Relaxed point defects in Tb6NiBr10 (P-1)

Each is one defect in a periodic cell, named by the atoms that it adds and removes. Nearby atoms may have rearranged, and its site needn't be the most stable one. Unless it was free, the lattice is the bulk crystal's, which may come from another functional.

One Tb vacancy (Br30Ni3Tb17, charge -3), relaxed in r2SCAN+rVV10:
50
Lattice="-3.5967 5.3578 8.2755 -6.0672 3.3178 -8.2791 -11.9218 -8.6081 0.0578" pbc="T T T"
Ni -6.08 3.296 -8.256
Br -9.654 1.433 -7.504
Br -13.141 -0.466 -6.76
Tb -15.951 -4.712 -6.703
Tb -7.083 2.121 -6.105
Br -13.31 -4.152 -5.251
Br -4.827 2.532 -4.451
Br -12.074 2.546 -4.398
Br -8.465 0.846 -3.904
Br -19.052 -1.088 -2.924
Br -11.851 -1.102 -2.944
Br -8.394 -3.109 -2.257
Br -10.858 5.552 -2.291
Br -15.565 -3.097 -2.243
Tb -13.349 1.214 -2.062
Br -12 -4.819 -1.458
Tb -9.135 -0.464 -1.537
Br -7.319 3.889 -1.49
Tb -16.459 -0.571 -1.429
Tb -6.142 -2.15 -0.817
Tb -13.335 -2.226 -0.736
Br -17.983 1.918 -0.694
Br -10.807 1.928 -0.738
Br -3.566 1.852 -0.726
Tb -8.658 6.342 -0.749
Ni -14.389 0.041 0.032
Ni -7.257 -0.055 0.151
Br -10.799 -1.811 0.712
Tb -8.147 2.289 0.701
Tb -13.019 -6.382 0.819
Br -17.977 -1.804 0.802
Tb -15.411 2.338 0.791
Tb -5.139 0.615 1.428
Tb -12.281 0.637 1.48
Br -9.643 4.841 1.523
Br -14.291 -3.742 1.565
Tb -8.262 -1.153 2.093
Tb -15.417 -1.117 2.103
Br -10.744 -5.439 2.285
Br -13.215 3.138 2.346
Br -5.956 3.184 2.263
Br -2.534 1.147 3.02
Br -9.754 1.206 2.976
Br -13.189 -0.741 3.895
Br -16.688 -2.478 4.47
Br -9.579 -2.455 4.502
Br -8.138 4.098 5.316
Tb -14.499 -2.115 6.297
Br -8.384 0.51 6.819
Tb -5.734 4.763 6.819

One Tb vacancy (Br30Ni3Tb17, charge -2, atomic moments summing to 0.6 μB), relaxed in r2SCAN+rVV10:
50
Lattice="-3.5967 5.3578 8.2755 -6.0672 3.3178 -8.2791 -11.9218 -8.6081 0.0578" pbc="T T T"
Ni -6.073 3.298 -8.253
Br -9.667 1.443 -7.491
Br -13.174 -0.459 -6.8
Tb -15.936 -4.712 -6.698
Tb -7.073 2.13 -6.103
Br -13.3 -4.154 -5.245
Br -4.824 2.53 -4.45
Br -12.089 2.575 -4.411
Br -8.455 0.857 -3.869
Br -19.049 -1.097 -2.921
Br -11.858 -1.11 -2.948
Br -8.368 -3.09 -2.294
Br -10.87 5.552 -2.281
Br -15.568 -3.095 -2.245
Tb -13.35 1.21 -2.053
Tb -9.175 -0.481 -1.572
Br -12.011 -4.826 -1.468
Br -7.337 3.854 -1.472
Tb -16.462 -0.57 -1.436
Tb -6.123 -2.191 -0.822
Tb -8.654 6.346 -0.753
Tb -13.345 -2.244 -0.737
Br -3.592 1.842 -0.695
Br -17.976 1.915 -0.695
Br -10.806 1.92 -0.739
Ni -14.382 0.036 0.031
Ni -7.256 -0.045 0.147
Br -10.773 -1.817 0.691
Tb -8.181 2.333 0.723
Tb -13.004 -6.371 0.818
Br -17.975 -1.811 0.796
Tb -15.411 2.324 0.8
Tb -12.288 0.63 1.488
Tb -5.107 0.635 1.468
Br -9.654 4.843 1.529
Br -14.279 -3.741 1.571
Tb -15.422 -1.126 2.106
Tb -8.239 -1.137 2.052
Br -10.741 -5.446 2.289
Br -13.208 3.141 2.333
Br -5.971 3.185 2.263
Br -9.728 1.195 2.972
Br -2.527 1.153 3.03
Br -13.188 -0.749 3.891
Br -16.686 -2.483 4.474
Br -9.545 -2.476 4.477
Br -8.184 4.16 5.349
Tb -14.489 -2.116 6.295
Br -8.403 0.504 6.817
Tb -5.725 4.764 6.824

One Ni vacancy (Br30Ni2Tb18, charge +2), loosely relaxed in r2SCAN+rVV10:
50
Lattice="-3.5967 5.3578 8.2755 -6.0672 3.3178 -8.2791 -11.9218 -8.6081 0.0578" pbc="T T T"
Tb -15.934 -4.821 -6.829
Br -13.174 -0.435 -6.773
Br -16.792 -2.345 -6.006
Tb -7.259 2.043 -5.886
Br -13.419 -4.247 -5.299
Br -4.905 2.535 -4.438
Br -12.05 2.572 -4.388
Br -8.427 0.762 -3.736
Br -19.111 -1.114 -2.961
Br -11.827 -1.118 -2.945
Br -15.58 -3.119 -2.294
Br -8.336 -3.082 -2.283
Tb -13.357 1.203 -2.062
Tb -6.099 1.259 -1.991
Tb -16.469 -0.595 -1.494
Br -7.403 3.867 -1.498
Br -11.945 -4.923 -1.443
Tb -9.271 -0.603 -1.392
Tb -13.362 -2.29 -0.789
Tb -6.121 -2.252 -0.782
Tb -8.669 6.514 -0.755
Br -18.039 1.874 -0.721
Br -10.779 1.923 -0.745
Br -3.517 1.951 -0.679
Ni -14.414 0.012 0.002
Ni -7.168 0.053 0.041
Br -18.068 -1.887 0.722
Tb -12.915 -6.45 0.798
Br -10.803 -1.856 0.789
Br -3.545 -1.81 0.765
Tb -15.463 2.317 0.825
Tb -8.221 2.355 0.834
Tb -12.311 0.67 1.436
Br -14.18 -3.802 1.543
Tb -5.113 0.66 1.538
Br -9.638 4.99 1.486
Tb -15.485 -1.193 2.033
Tb -8.224 -1.137 2.106
Br -13.248 3.147 2.327
Br -6.003 3.184 2.338
Br -9.755 1.184 2.99
Br -2.473 1.18 3.008
Br -13.156 -0.698 3.779
Br -9.532 -2.506 4.433
Br -16.677 -2.47 4.481
Br -8.163 4.312 5.343
Tb -14.325 -1.977 5.931
Br -4.792 2.41 6.049
Br -8.408 0.501 6.816
Tb -5.648 4.886 6.874

One Ni vacancy (Br30Ni2Tb18, charge -2, atomic moments summing to 2.9 μB), relaxed in r2SCAN+rVV10:
50
Lattice="-3.5967 5.3578 8.2755 -6.0672 3.3178 -8.2791 -11.9218 -8.6081 0.0578" pbc="T T T"
Br -9.641 1.428 -7.499
Tb -15.945 -4.761 -6.862
Br -13.168 -0.428 -6.765
Tb -7.063 2.213 -6.302
Br -13.404 -4.192 -5.259
Br -4.863 2.562 -4.468
Br -12.074 2.584 -4.39
Br -8.318 0.833 -3.884
Br -19.104 -1.108 -2.952
Br -11.853 -1.131 -2.936
Br -15.604 -3.099 -2.265
Br -8.34 -3.07 -2.287
Br -10.867 5.609 -2.273
Tb -6.093 1.24 -2.058
Tb -13.373 1.173 -2.017
Br -11.973 -4.838 -1.462
Tb -9.223 -0.52 -1.485
Br -7.313 3.854 -1.536
Tb -16.52 -0.567 -1.426
Tb -6.105 -2.222 -0.774
Tb -8.667 6.451 -0.754
Tb -13.4 -2.281 -0.724
Br -10.806 1.907 -0.699
Br -3.546 1.965 -0.731
Ni -14.427 0.016 0.045
Ni -7.156 0.049 -0.001
Br -10.776 -1.841 0.743
Tb -12.916 -6.386 0.798
Br -18.036 -1.901 0.775
Tb -15.477 2.287 0.818
Tb -8.182 2.346 0.767
Tb -12.361 0.586 1.528
Tb -5.064 0.633 1.47
Br -9.61 4.903 1.505
Br -14.27 -3.789 1.579
Tb -15.489 -1.175 2.102
Tb -8.21 -1.107 2.062
Br -10.716 -5.544 2.317
Br -13.243 3.135 2.331
Br -5.979 3.165 2.309
Br -9.73 1.197 2.98
Br -2.48 1.173 2.996
Br -13.264 -0.768 3.928
Br -9.509 -2.517 4.436
Br -16.72 -2.498 4.511
Br -8.179 4.256 5.303
Tb -14.519 -2.148 6.345
Br -8.416 0.493 6.809
Tb -5.637 4.826 6.906
Br -11.942 -1.362 7.543

One Ni vacancy (Br30Ni2Tb18, charge -4, atomic moments summing to 1.6 μB), relaxed in r2SCAN+rVV10:
50
Lattice="-3.5967 5.3578 8.2755 -6.0672 3.3178 -8.2791 -11.9218 -8.6081 0.0578" pbc="T T T"
Br -9.646 1.361 -7.458
Tb -15.88 -4.77 -6.902
Br -13.189 -0.448 -6.777
Tb -7.083 2.244 -6.329
Br -13.393 -4.191 -5.211
Br -4.86 2.579 -4.484
Br -12.059 2.606 -4.394
Br -8.319 0.837 -3.875
Br -19.126 -1.129 -3.029
Br -11.872 -1.124 -2.93
Br -15.642 -3.06 -2.273
Br -8.306 -3.073 -2.29
Br -10.878 5.616 -2.24
Tb -6.06 1.246 -2.066
Tb -13.412 1.178 -2.006
Br -11.973 -4.839 -1.454
Tb -9.191 -0.529 -1.481
Br -7.319 3.867 -1.528
Tb -16.627 -0.55 -1.362
Tb -6.048 -2.19 -0.755
Br -3.551 2.041 -0.792
Tb -13.432 -2.272 -0.718
Br -10.806 1.883 -0.693
Tb -8.654 6.531 -0.734
Ni -14.441 0.005 0.042
Ni -7.142 0.06 0.002
Br -10.777 -1.818 0.737
Tb -12.93 -6.465 0.778
Br -18.032 -1.975 0.835
Tb -15.535 2.255 0.799
Tb -8.151 2.338 0.762
Tb -4.955 0.616 1.405
Tb -12.392 0.595 1.525
Br -9.611 4.904 1.497
Br -14.263 -3.802 1.571
Tb -15.523 -1.181 2.109
Tb -8.17 -1.112 2.05
Br -10.705 -5.551 2.283
Br -13.277 3.139 2.333
Br -5.94 3.125 2.317
Br -9.71 1.189 2.974
Br -2.457 1.194 3.074
Br -13.264 -0.771 3.918
Br -9.524 -2.54 4.438
Br -16.723 -2.514 4.527
Br -8.19 4.256 5.255
Tb -14.501 -2.178 6.373
Br -8.394 0.513 6.821
Tb -5.703 4.835 6.946
Br -11.937 -1.296 7.502

One Ni vacancy (Br30Ni2Tb18, charge +3, atomic moments summing to 0.7 μB), loosely relaxed in r2SCAN+rVV10:
50
Lattice="-3.5967 5.3578 8.2755 -6.0672 3.3178 -8.2791 -11.9218 -8.6081 0.0578" pbc="T T T"
Tb -15.878 -4.74 -6.732
Tb -7.105 2.199 -6.171
Br -16.771 -2.234 -5.954
Br -13.359 -4.218 -5.253
Br -4.874 2.535 -4.424
Br -12.101 2.576 -4.422
Br -8.346 0.853 -3.824
Br -11.858 -1.117 -2.986
Br -19.086 -1.139 -2.941
Br -15.573 -3.125 -2.284
Br -8.354 -3.082 -2.285
Tb -13.327 1.192 -2.024
Tb -6.126 1.237 -2.021
Br -11.939 -4.884 -1.46
Tb -16.497 -0.615 -1.496
Tb -9.294 -0.583 -1.499
Br -7.354 3.829 -1.48
Br -14.458 3.799 -1.434
Tb -13.33 -2.334 -0.822
Tb -6.115 -2.284 -0.811
Tb -8.661 6.386 -0.789
Br -18.009 1.87 -0.715
Br -10.793 1.902 -0.698
Br -3.565 1.936 -0.711
Ni -14.392 0.01 0.021
Ni -7.192 0.055 0.022
Br -10.79 -1.836 0.742
Tb -12.922 -6.32 0.833
Br -18.018 -1.871 0.755
Br -3.573 -1.805 0.759
Tb -15.467 2.349 0.856
Tb -8.253 2.4 0.866
Br -14.228 -3.762 1.525
Br -7.126 -3.735 1.477
Tb -12.29 0.649 1.542
Tb -5.085 0.68 1.541
Br -9.644 4.95 1.504
Tb -15.458 -1.172 2.066
Tb -8.255 -1.127 2.067
Br -13.23 3.148 2.329
Br -6.009 3.191 2.327
Br -9.726 1.181 3.029
Br -2.496 1.205 2.985
Br -13.238 -0.788 3.868
Br -16.709 -2.47 4.468
Br -9.482 -2.51 4.466
Br -8.224 4.284 5.297
Br -4.812 2.3 5.998
Tb -14.478 -2.133 6.214
Tb -5.705 4.806 6.776

One Ni vacancy (Br30Ni2Tb18, charge +1, atomic moments summing to 0.7 μB), loosely relaxed in r2SCAN+rVV10:
50
Lattice="-3.5967 5.3578 8.2755 -6.0672 3.3178 -8.2791 -11.9218 -8.6081 0.0578" pbc="T T T"
Br -13.175 -0.442 -6.765
Tb -15.873 -4.713 -6.75
Tb -7.105 2.147 -6.166
Br -16.798 -2.23 -5.941
Br -13.363 -4.222 -5.263
Br -12.064 2.571 -4.406
Br -4.878 2.572 -4.433
Br -8.346 0.839 -3.849
Br -11.844 -1.109 -2.965
Br -19.123 -1.107 -2.916
Br -8.363 -3.076 -2.276
Br -10.852 5.591 -2.258
Br -15.585 -3.115 -2.248
Tb -13.348 1.208 -2.04
Tb -6.136 1.275 -2.028
Br -11.989 -4.895 -1.459
Tb -16.478 -0.582 -1.467
Tb -9.264 -0.549 -1.469
Br -7.35 3.906 -1.464
Tb -13.353 -2.271 -0.769
Tb -6.141 -2.247 -0.774
Br -18.014 1.914 -0.717
Br -10.789 1.913 -0.712
Br -3.515 1.888 -0.736
Tb -8.707 6.532 -0.698
Ni -14.402 0.014 0.027
Ni -7.174 0.053 0.014
Br -10.786 -1.846 0.749
Br -3.565 -1.839 0.749
Tb -12.872 -6.461 0.793
Br -18.054 -1.836 0.773
Tb -15.442 2.312 0.816
Tb -8.215 2.342 0.812
Br -14.232 -3.843 1.515
Tb -12.312 0.626 1.507
Tb -5.101 0.648 1.505
Br -9.673 4.918 1.494
Tb -15.44 -1.202 2.068
Tb -8.231 -1.132 2.082
Br -13.224 3.145 2.323
Br -5.983 3.181 2.308
Br -9.735 1.182 3.006
Br -2.464 1.16 2.976
Br -13.212 -0.785 3.882
Br -9.517 -2.501 4.447
Br -16.737 -2.441 4.504
Br -8.233 4.283 5.282
Tb -14.452 -2.086 6.185
Br -8.407 0.513 6.809
Tb -5.729 4.749 6.759

One Ni vacancy (Br30Ni2Tb18, charge -1, atomic moments summing to 3.5 μB), loosely relaxed in r2SCAN+rVV10:
50
Lattice="-3.5967 5.3578 8.2755 -6.0672 3.3178 -8.2791 -11.9218 -8.6081 0.0578" pbc="T T T"
Tb -15.945 -4.748 -6.833
Br -13.162 -0.431 -6.77
Tb -7.065 2.211 -6.303
Br -13.395 -4.198 -5.264
Br -4.864 2.555 -4.464
Br -12.066 2.566 -4.399
Br -8.317 0.843 -3.89
Br -19.101 -1.107 -2.949
Br -11.854 -1.123 -2.947
Br -15.599 -3.109 -2.256
Br -8.349 -3.071 -2.285
Br -10.868 5.606 -2.275
Tb -13.359 1.188 -2.017
Tb -6.106 1.244 -2.046
Br -11.982 -4.838 -1.454
Tb -16.496 -0.577 -1.452
Tb -9.232 -0.524 -1.499
Br -7.332 3.86 -1.517
Tb -6.114 -2.231 -0.782
Tb -8.669 6.457 -0.755
Tb -13.384 -2.269 -0.737
Br -10.801 1.9 -0.69
Br -3.552 1.935 -0.718
Ni -14.419 0.017 0.038
Ni -7.164 0.042 0.004
Br -10.779 -1.833 0.736
Tb -12.916 -6.392 0.8
Br -18.031 -1.868 0.762
Br -3.58 -1.859 0.767
Tb -15.464 2.293 0.823
Tb -8.193 2.331 0.781
Tb -12.354 0.592 1.541
Tb -5.088 0.642 1.494
Br -9.6 4.902 1.499
Br -14.253 -3.792 1.563
Tb -15.478 -1.177 2.092
Tb -8.221 -1.124 2.064
Br -10.716 -5.54 2.32
Br -13.232 3.14 2.328
Br -5.981 3.176 2.302
Br -9.73 1.188 2.989
Br -2.484 1.171 2.993
Br -13.267 -0.775 3.934
Br -9.513 -2.504 4.444
Br -16.723 -2.486 4.509
Br -8.189 4.267 5.306
Tb -14.52 -2.146 6.346
Br -8.421 0.493 6.809
Tb -5.64 4.814 6.877
Br -11.936 -1.393 7.556

One Ni vacancy (Br30Ni2Tb18, charge -3, atomic moments summing to 2.2 μB), relaxed in r2SCAN+rVV10:
50
Lattice="-3.5967 5.3578 8.2755 -6.0672 3.3178 -8.2791 -11.9218 -8.6081 0.0578" pbc="T T T"
Br -9.631 1.416 -7.485
Tb -15.923 -4.756 -6.868
Br -13.174 -0.44 -6.774
Tb -7.066 2.212 -6.303
Br -13.384 -4.198 -5.221
Br -4.86 2.576 -4.479
Br -12.073 2.594 -4.387
Br -8.323 0.826 -3.877
Br -19.121 -1.106 -2.972
Br -11.868 -1.124 -2.935
Br -15.621 -3.092 -2.266
Br -8.32 -3.071 -2.296
Br -10.866 5.609 -2.267
Tb -6.083 1.249 -2.074
Tb -13.398 1.176 -2.003
Br -11.965 -4.828 -1.463
Tb -9.212 -0.529 -1.481
Br -7.308 3.867 -1.528
Tb -16.557 -0.566 -1.401
Tb -6.076 -2.201 -0.769
Br -3.541 1.978 -0.758
Tb -13.413 -2.276 -0.722
Br -10.806 1.898 -0.703
Tb -8.668 6.485 -0.733
Ni -14.435 0.007 0.049
Ni -7.148 0.059 -0.006
Br -10.776 -1.832 0.747
Tb -12.914 -6.419 0.778
Br -18.042 -1.913 0.802
Tb -15.507 2.266 0.813
Tb -8.169 2.342 0.766
Tb -5.026 0.632 1.446
Tb -12.372 0.595 1.525
Br -9.618 4.893 1.506
Br -14.275 -3.801 1.571
Tb -8.185 -1.11 2.047
Tb -15.499 -1.183 2.117
Br -10.716 -5.544 2.312
Br -13.264 3.137 2.34
Br -5.962 3.158 2.311
Br -9.715 1.19 2.978
Br -2.461 1.172 3.016
Br -13.261 -0.761 3.921
Br -9.511 -2.528 4.431
Br -16.722 -2.511 4.522
Br -8.199 4.262 5.265
Tb -14.517 -2.146 6.347
Br -8.409 0.505 6.818
Tb -5.66 4.821 6.911
Br -11.952 -1.35 7.528

One Br vacancy (Br29Ni3Tb18, charge -3), loosely relaxed in r2SCAN+rVV10:
50
Lattice="-3.5967 5.3578 8.2755 -6.0672 3.3178 -8.2791 -11.9218 -8.6081 0.0578" pbc="T T T"
Ni -17.98 -5.246 -8.171
Br -9.624 1.466 -7.505
Br -13.15 -0.402 -6.666
Tb -6.978 2.172 -6.169
Br -13.399 -4.086 -5.112
Br -4.751 2.469 -4.43
Br -12.126 2.602 -4.385
Br -8.366 0.782 -3.852
Br -11.897 -1.099 -2.954
Br -8.359 -3.07 -2.287
Br -15.742 -3.005 -2.308
Br -10.751 5.598 -2.271
Tb -6.115 1.174 -2.061
Tb -13.483 1.186 -2.041
Br -7.321 3.772 -1.585
Tb -9.28 -0.557 -1.451
Br -11.971 -4.806 -1.437
Tb -16.781 -0.475 -1.251
Tb -13.528 -2.242 -0.794
Br -10.825 1.903 -0.76
Tb -8.438 6.49 -0.796
Tb -6.155 -2.257 -0.722
Br -3.588 1.919 -0.71
Ni -14.416 0.046 0.025
Ni -7.204 0.026 0.015
Br -10.829 -1.855 0.74
Tb -12.932 -6.349 0.779
Tb -15.527 2.263 0.842
Tb -8.237 2.323 0.754
Br -17.934 -2.229 0.883
Tb -19.175 0.407 1.28
Br -9.62 4.878 1.431
Tb -12.378 0.625 1.478
Tb -5.128 0.597 1.486
Br -14.238 -3.734 1.574
Tb -15.547 -1.083 2.072
Tb -8.295 -1.115 2.09
Br -13.242 3.176 2.304
Br -6.04 3.093 2.356
Br -9.753 1.23 2.996
Br -2.516 1.154 2.97
Br -13.227 -0.717 3.879
Br -9.617 -2.518 4.435
Br -16.61 -2.457 4.529
Br -12.963 -4.482 5.096
Br -8.222 4.193 5.323
Tb -14.271 -2.129 6.324
Tb -5.594 4.792 6.827
Br -8.363 0.544 6.854
Br -11.878 -1.063 7.53

One interstitial Tb atom (Br30Ni3Tb19, charge +3), relaxed in r2SCAN+rVV10:
52
Lattice="-3.5967 5.3578 8.2755 -6.0672 3.3178 -8.2791 -11.9218 -8.6081 0.0578" pbc="T T T"
Ni -6.107 3.333 -8.201
Tb -15.954 -4.762 -6.684
Br -13.309 -0.439 -6.611
Tb -7.171 2.135 -6.118
Br -16.785 -2.103 -5.804
Br -13.358 -4.127 -5.081
Br -4.906 2.544 -4.356
Tb -14.472 -1.618 -4.286
Br -12.096 2.502 -4.322
Br -8.434 0.858 -3.731
Br -11.944 -1.125 -2.963
Br -19.05 -1.039 -2.843
Br -10.912 5.571 -2.252
Br -15.626 -3.122 -2.183
Br -8.454 -3.088 -2.083
Tb -6.18 1.262 -1.977
Tb -13.355 1.301 -1.892
Tb -9.297 -0.524 -1.381
Br -7.256 3.88 -1.4
Br -12.018 -4.76 -1.311
Tb -16.559 -0.513 -1.25
Tb -6.178 -2.16 -0.723
Tb -8.709 6.394 -0.74
Br -10.824 1.94 -0.617
Br -3.625 1.924 -0.638
Br -18.018 1.96 -0.564
Tb -13.353 -2.212 -0.544
Ni -14.427 0.077 0.15
Ni -7.236 0.08 0.112
Br -3.67 -1.844 0.82
Tb -13.045 -6.356 0.891
Br -18.017 -1.846 0.902
Br -10.83 -1.77 0.881
Tb -15.442 2.386 0.873
Tb -8.217 2.401 0.902
Tb -5.128 0.675 1.631
Br -9.678 4.891 1.551
Br -14.286 -3.735 1.695
Tb -12.319 0.731 1.662
Tb -15.443 -1.169 2.225
Tb -8.293 -0.995 2.2
Br -6 3.207 2.403
Br -13.306 3.222 2.451
Br -2.546 1.157 3.093
Br -9.778 1.283 3.115
Br -13.238 -0.673 3.991
Br -9.653 -2.412 4.535
Br -16.765 -2.374 4.575
Br -8.303 4.302 5.358
Tb -14.509 -2.039 6.34
Br -8.565 0.533 6.827
Tb -5.734 4.764 6.844

One interstitial Tb atom (Br30Ni3Tb19, charge +1, atomic moments summing to 1.4 μB), relaxed in r2SCAN+rVV10:
52
Lattice="-3.5967 5.3578 8.2755 -6.0672 3.3178 -8.2791 -11.9218 -8.6081 0.0578" pbc="T T T"
Tb -15.917 -4.7 -6.808
Br -13.222 -0.493 -6.773
Tb -7.081 2.21 -6.178
Br -13.36 -4.172 -5.283
Br -4.617 2.299 -4.458
Br -12.073 2.53 -4.453
Tb -17.93 -3.768 -4.002
Br -8.398 0.811 -3.878
Br -19.053 -1.166 -3.031
Br -11.872 -1.108 -2.994
Br -15.644 -3.127 -2.332
Br -8.404 -3.136 -2.309
Br -10.825 5.512 -2.318
Tb -6.143 1.098 -2.119
Tb -13.345 1.223 -2.069
Br -7.237 3.811 -1.605
Br -12.021 -4.808 -1.541
Tb -9.276 -0.599 -1.509
Tb -16.491 -0.489 -1.434
Tb -6.186 -2.308 -0.79
Tb -13.342 -2.221 -0.763
Br -10.78 1.897 -0.751
Br -3.608 1.856 -0.792
Tb -8.664 6.381 -0.753
Ni -14.399 0.036 0.004
Ni -7.198 -0.002 -0.016
Tb -12.978 -6.337 0.71
Br -17.991 -1.852 0.725
Br -10.821 -1.851 0.725
Br -3.602 -1.87 0.747
Tb -15.41 2.333 0.806
Tb -8.249 2.264 0.786
Tb -5.123 0.588 1.449
Br -14.352 -3.772 1.457
Tb -12.32 0.646 1.495
Br -9.561 4.87 1.507
Tb -8.253 -1.18 2.052
Tb -15.455 -1.139 2.08
Br -5.993 3.151 2.19
Br -10.744 -5.346 2.301
Br -13.195 3.174 2.306
Br -9.737 1.14 2.983
Br -2.591 1.297 3.007
Br -13.19 -0.806 3.836
Br -16.692 -2.533 4.435
Br -9.527 -2.492 4.443
Br -8.252 4.141 5.267
Tb -14.484 -2.064 6.221
Br -8.387 0.515 6.788
Tb -5.694 4.711 6.766
Br -11.917 -1.342 7.523
Ni -3.607 5.349 8.203

One interstitial Tb atom (Br30Ni3Tb19, charge +2, atomic moments summing to 0.7 μB), relaxed in r2SCAN+rVV10:
52
Lattice="-3.5967 5.3578 8.2755 -6.0672 3.3178 -8.2791 -11.9218 -8.6081 0.0578" pbc="T T T"
Tb -15.927 -4.714 -6.854
Br -13.238 -0.5 -6.779
Tb -7.1 2.139 -6.279
Br -13.383 -4.193 -5.297
Br -12.069 2.515 -4.453
Br -4.733 2.418 -4.413
Tb -17.929 -3.634 -3.92
Br -8.376 0.844 -3.879
Br -19.046 -1.115 -3.052
Br -11.88 -1.106 -3
Br -15.644 -3.115 -2.319
Br -8.415 -3.141 -2.311
Br -10.82 5.509 -2.347
Tb -6.135 1.063 -2.094
Tb -13.335 1.233 -2.066
Br -7.219 3.809 -1.616
Br -12.049 -4.811 -1.52
Tb -9.289 -0.607 -1.527
Tb -16.477 -0.465 -1.433
Tb -6.197 -2.339 -0.794
Br -3.601 1.845 -0.776
Tb -8.659 6.363 -0.792
Tb -13.32 -2.204 -0.749
Br -10.768 1.901 -0.744
Ni -14.395 0.042 0.012
Ni -7.196 -0.019 -0.017
Tb -12.975 -6.362 0.734
Br -10.812 -1.855 0.728
Br -3.602 -1.872 0.729
Br -18.006 -1.837 0.714
Tb -8.246 2.24 0.797
Tb -15.402 2.34 0.822
Br -14.34 -3.788 1.459
Tb -5.134 0.584 1.464
Tb -12.305 0.654 1.505
Br -9.525 4.873 1.508
Tb -15.447 -1.151 2.079
Tb -8.251 -1.185 2.059
Br -5.983 3.152 2.182
Br -10.7 -5.363 2.317
Br -13.19 3.172 2.32
Br -9.734 1.133 2.993
Br -2.533 1.202 3.073
Br -13.187 -0.808 3.835
Br -16.722 -2.499 4.43
Br -9.522 -2.487 4.446
Br -8.26 4.132 5.255
Tb -14.508 -2.026 6.202
Tb -5.708 4.701 6.721
Br -8.373 0.515 6.799
Br -11.938 -1.35 7.527
Ni -3.61 5.332 8.173

One interstitial Ni atom (Br30Ni4Tb18, charge +2), loosely relaxed in r2SCAN+rVV10:
52
Lattice="-3.5967 5.3578 8.2755 -6.0672 3.3178 -8.2791 -11.9218 -8.6081 0.0578" pbc="T T T"
Br -13.242 -0.45 -6.757
Tb -15.941 -4.626 -6.705
Tb -7.151 2.151 -6.249
Br -13.309 -4.159 -5.25
Br -4.908 2.53 -4.473
Br -12.083 2.511 -4.392
Br -8.377 0.847 -3.834
Br -19.129 -1.103 -2.988
Br -11.843 -1.093 -2.948
Br -10.874 5.529 -2.32
Br -15.484 -3.31 -2.197
Br -8.414 -3.109 -2.236
Tb -6.14 1.224 -2.086
Tb -13.323 1.191 -1.986
Tb -16.475 -0.779 -1.721
Tb -9.255 -0.557 -1.456
Br -7.265 3.834 -1.488
Br -11.964 -4.843 -1.445
Br -14.417 3.817 -1.431
Tb -13.28 -2.311 -0.769
Tb -6.178 -2.275 -0.799
Br -3.593 1.859 -0.752
Tb -8.666 6.353 -0.81
Br -10.791 1.901 -0.672
Ni -14.373 0.024 0.036
Ni -7.185 0.035 0.007
Ni -0.052 0.004 -0.005
Ni -16.783 0.415 0.512
Br -3.623 -1.882 0.723
Tb -13.015 -6.279 0.845
Br -10.79 -1.853 0.791
Br -18.018 -1.807 0.755
Tb -8.201 2.343 0.83
Tb -15.288 2.523 0.947
Br -14.309 -3.736 1.535
Tb -5.123 0.612 1.494
Br -9.596 4.902 1.49
Tb -12.228 0.624 1.587
Tb -15.425 -1.185 2.127
Tb -8.222 -1.132 2.101
Br -5.967 3.161 2.292
Br -10.818 -5.462 2.426
Br -13.061 3.13 2.48
Br -2.554 1.138 2.981
Br -9.684 1.181 3.053
Br -13.241 -0.724 3.91
Br -16.673 -2.472 4.481
Br -9.506 -2.392 4.504
Br -8.297 4.225 5.255
Tb -14.481 -2.106 6.308
Tb -5.74 4.724 6.728
Br -12.026 -1.268 7.6

One interstitial Ni atom (Br30Ni4Tb18, charge +1, atomic moments summing to 0.7 μB), loosely relaxed in r2SCAN+rVV10:
52
Lattice="-3.5967 5.3578 8.2755 -6.0672 3.3178 -8.2791 -11.9218 -8.6081 0.0578" pbc="T T T"
Tb -15.971 -4.669 -6.725
Br -13.215 -0.447 -6.745
Tb -7.139 2.134 -6.213
Br -13.322 -4.156 -5.249
Br -12.056 2.527 -4.394
Br -4.889 2.501 -4.437
Br -8.413 0.845 -3.824
Br -19.118 -1.1 -2.994
Br -11.847 -1.107 -2.963
Br -10.873 5.532 -2.309
Br -15.494 -3.295 -2.188
Br -8.403 -3.12 -2.234
Tb -6.157 1.207 -2.06
Tb -13.323 1.192 -2.029
Tb -16.468 -0.752 -1.722
Tb -9.258 -0.567 -1.464
Br -7.276 3.836 -1.496
Br -11.956 -4.817 -1.434
Tb -13.29 -2.287 -0.769
Tb -6.17 -2.247 -0.783
Tb -8.675 6.383 -0.785
Br -10.801 1.903 -0.691
Br -3.593 1.867 -0.743
Ni -14.377 0.031 0.022
Ni -7.19 0.033 0.017
Ni -0.04 -0.004 -0.003
Ni -16.8 0.382 0.52
Br -3.626 -1.88 0.747
Tb -12.988 -6.332 0.841
Br -18.019 -1.835 0.763
Br -10.796 -1.849 0.789
Tb -8.196 2.331 0.81
Tb -15.32 2.493 0.898
Br -14.303 -3.741 1.522
Tb -5.11 0.625 1.501
Br -9.598 4.872 1.508
Tb -12.244 0.628 1.562
Tb -15.417 -1.181 2.149
Tb -8.213 -1.122 2.088
Br -5.974 3.171 2.298
Br -10.798 -5.476 2.423
Br -13.097 3.13 2.449
Br -2.552 1.14 3.002
Br -9.694 1.186 3.035
Br -13.2 -0.709 3.907
Br -16.71 -2.455 4.468
Br -9.524 -2.374 4.483
Br -8.27 4.234 5.28
Tb -14.487 -2.089 6.279
Br -8.358 0.508 6.824
Tb -5.695 4.742 6.776
Br -12.015 -1.269 7.602
